Relaxed structures from a DFT study of the aqueous cleavage of the Ge-Sn bond of Ge(OH)3-SnH3 (a cluster model of GeSn) by OH⁻; 3 further explicit waters

They can include metastable forms and fragments. Learned potentials proposed many of the starting structures.

The reactants' complex (1 Ge, 13 H, 7 O and 1 Sn atoms, charge -1, singlet), relaxed in B3LYP-D4 in a continuum of water:
22
pbc="F F F"
O 1.068 -0.065 -1.354
Ge 1.488 0.379 0.277
O 3.289 0.707 0.269
O 1.413 -1.076 1.378
Sn 0.181 2.415 1.298
O -0.934 -2.452 0.692
O -1.339 0.775 -1.891
O -2.584 -0.238 0.311
O 0.28 -2.507 -1.799
H -0.382 0.481 -1.705
H 3.572 1.158 1.081
H 0.572 -1.572 1.228
H 1.173 3.281 2.4
H -0.318 3.485 0.054
H -1.213 1.874 2.142
H -0.555 -2.585 -0.21
H -1.315 1.743 -1.852
H -2.158 0.175 -0.488
H -2.384 0.376 1.035
H -1.557 -1.696 0.582
H 0.644 -1.573 -1.631
H 1.058 -3.084 -1.818

The products' complex (1 Ge, 13 H, 7 O and 1 Sn atoms, charge -1, singlet), relaxed in B3LYP-D4 in a continuum of water:
22
pbc="F F F"
O -0.714 2.014 -0.487
Ge -1.004 0.242 -0.712
O -0.088 -0.724 0.378
O -0.728 -0.143 -2.451
Sn 3.144 0.937 -1.296
O -2.78 0.09 -0.644
O -3.55 -0.037 1.997
O -1.096 -0.914 2.773
O 1.423 -2.662 -0.581
H 0.233 2.188 -0.357
H 2.275 2.027 -0.301
H 0.218 -0.084 -2.667
H 4.543 1.722 -1.899
H 2.165 0.453 -2.615
H 3.605 -0.435 -0.384
H -3.102 0.069 0.292
H -2.673 -0.319 2.371
H -3.706 0.848 2.36
H -0.667 -0.827 1.856
H -0.615 -0.293 3.34
H 0.84 -1.92 -0.234
H 2.277 -2.233 -0.739

An intermediate (1 Ge, 13 H, 7 O and 1 Sn atoms, charge -1, singlet), relaxed in B3LYP-D4 in a continuum of water:
22
pbc="F F F"
O -0.483 -0.986 -2.195
Ge -0.997 -0.665 -0.335
O -2.426 -1.802 -0.522
O -1.405 1.051 -0.898
Sn 1.258 -1.602 0.655
O 0.853 2.434 -0.121
O 0.36 1.485 2.502
O -1.552 -0.108 1.455
O 1.738 0.696 -2.324
H -0.194 -1.904 -2.308
H -2.891 -1.86 0.328
H -1.343 1.079 -1.866
H 2.494 -0.42 0.782
H 1.856 -2.861 -0.357
H 1.025 -2.27 2.225
H -0.009 2.063 -0.428
H 1.021 0.892 2.887
H 0.875 2.149 0.819
H -0.354 0.879 2.153
H -2.366 0.418 1.426
H 0.972 0.071 -2.332
H 1.57 1.261 -1.544

An intermediate (1 Ge, 13 H, 7 O and 1 Sn atoms, charge -1, singlet), relaxed in B3LYP-D4 in a continuum of water:
22
pbc="F F F"
O -0.313 0.993 1.038
Ge 0.78 -0.416 0.896
O 1.212 -1.055 2.495
O 0.033 -1.674 -0.13
Sn -2.862 -1.602 2.635
O 1.715 1.284 -2.195
O -0.379 2.651 -1.154
O 2.298 0.094 0.174
O 0.291 -1.064 -2.876
H -1.177 0.712 1.433
H 0.388 -1.354 2.946
H -0.844 -1.935 0.246
H -2.515 0.104 2.108
H -2.239 -2.232 1.047
H -1.202 -1.735 3.362
H -0.451 2.072 -0.357
H -1.192 2.487 -1.657
H 0.975 1.882 -1.91
H 2.166 0.536 -0.706
H 0.824 -0.249 -2.78
H 0.135 -1.341 -1.948
H 2.354 1.841 -2.666
